Relaxed structures: Fm-3m Pt(100) on Pm-3m UO3(100)

4 cells of Pt(100) on 2 of UO3(100), with [01-1] along [011]; the film is strained by +5.0% and +5.0% in the plane and −8.7% along its normal. The learned potential PET-MAD placed the film on the substrate, for up to three pairs of terminations. DFT then relaxed up to 6 Å on each side of the interface, with the rest of the substrate held and the rest of the film rigid, and the same atoms of each slab alone.

The interface (O30Pt24U10), relaxed in r2SCAN+rVV10:
64
Lattice="4.1305 4.1305 0 -4.1305 4.1305 0 0 0 43.2" pbc="T T F"
O -4.093 4.109 6.631
O 0.348 2.189 8.446
U 4.094 4.108 8.413
O 1.879 4.49 8.358
O -0.429 6.019 8.406
O -1.961 3.721 8.501
U -0.039 4.107 8.49
O 4.051 4.109 10.318
O 0.026 4.147 10.673
U 0 0 12.615
O 0 2.065 12.615
O -2.065 4.13 12.615
U 0 4.131 12.615
O 2.065 4.13 12.615
O 0 6.196 12.615
O 0 0 14.68
O 0 4.131 14.68
U 0 0 16.745
O 0 2.065 16.745
O -2.065 4.13 16.745
U 0 4.131 16.745
O 2.065 4.13 16.745
O 0 6.196 16.745
O 0 0 18.81
O 0 4.131 18.81
U 0 0 20.876
O 0 2.065 20.876
O -2.065 4.13 20.876
U 0 4.131 20.876
O 2.065 4.13 20.876
O 0 6.196 20.876
O -0.186 0.266 22.961
O 0.272 3.884 22.969
O -2.001 3.773 24.425
O -0.019 6.23 24.365
U -0.095 4.087 24.931
U 0.054 8.085 24.933
O 0.102 1.832 25.374
O 1.993 4.114 25.351
O -1.154 5.204 26.405
Pt -0.16 2.178 27.466
Pt 1.951 4.272 27.454
Pt -0.022 6.395 27.55
Pt -2.283 4.09 27.613
Pt 1.956 2.132 29.366
Pt -0.071 4.149 29.38
Pt 4.003 4.191 29.416
Pt 1.987 6.215 29.426
Pt -0.086 2.092 31.221
Pt -2.152 4.173 31.192
Pt 1.975 4.16 31.219
Pt -0.1 6.216 31.195
Pt 1.971 2.1 32.99
Pt -0.095 4.165 32.99
Pt 4.036 4.165 32.99
Pt 1.971 6.231 32.99
Pt -0.092 2.1 34.796
Pt -2.157 4.166 34.796
Pt 1.973 4.166 34.796
Pt -0.092 6.231 34.796
Pt 1.974 2.102 36.547
Pt -0.091 4.167 36.547
Pt 4.04 4.167 36.547
Pt 1.974 6.232 36.547

The strained slab of Fm-3m Pt(100) alone (Pt24), relaxed in r2SCAN+rVV10:
24
Lattice="4.1305 4.1305 0 -4.1305 4.1305 0 0 0 22.4" pbc="T T F"
Pt -0.072 2.119 6.757
Pt -2.137 4.184 6.757
Pt 1.994 4.184 6.757
Pt -0.071 6.25 6.757
Pt 1.993 2.119 8.515
Pt -0.072 4.184 8.515
Pt 4.058 4.184 8.515
Pt 1.993 6.25 8.515
Pt -0.073 2.119 10.306
Pt -2.138 4.184 10.306
Pt 1.992 4.184 10.306
Pt -0.073 6.249 10.306
Pt 1.992 2.119 12.107
Pt -0.073 4.184 12.107
Pt 4.057 4.184 12.107
Pt 1.992 6.25 12.107
Pt -0.071 2.119 13.912
Pt -2.136 4.185 13.912
Pt 1.995 4.185 13.912
Pt -0.071 6.25 13.912
Pt 1.996 2.121 15.663
Pt -0.07 4.186 15.663
Pt 4.061 4.186 15.663
Pt 1.996 6.251 15.663
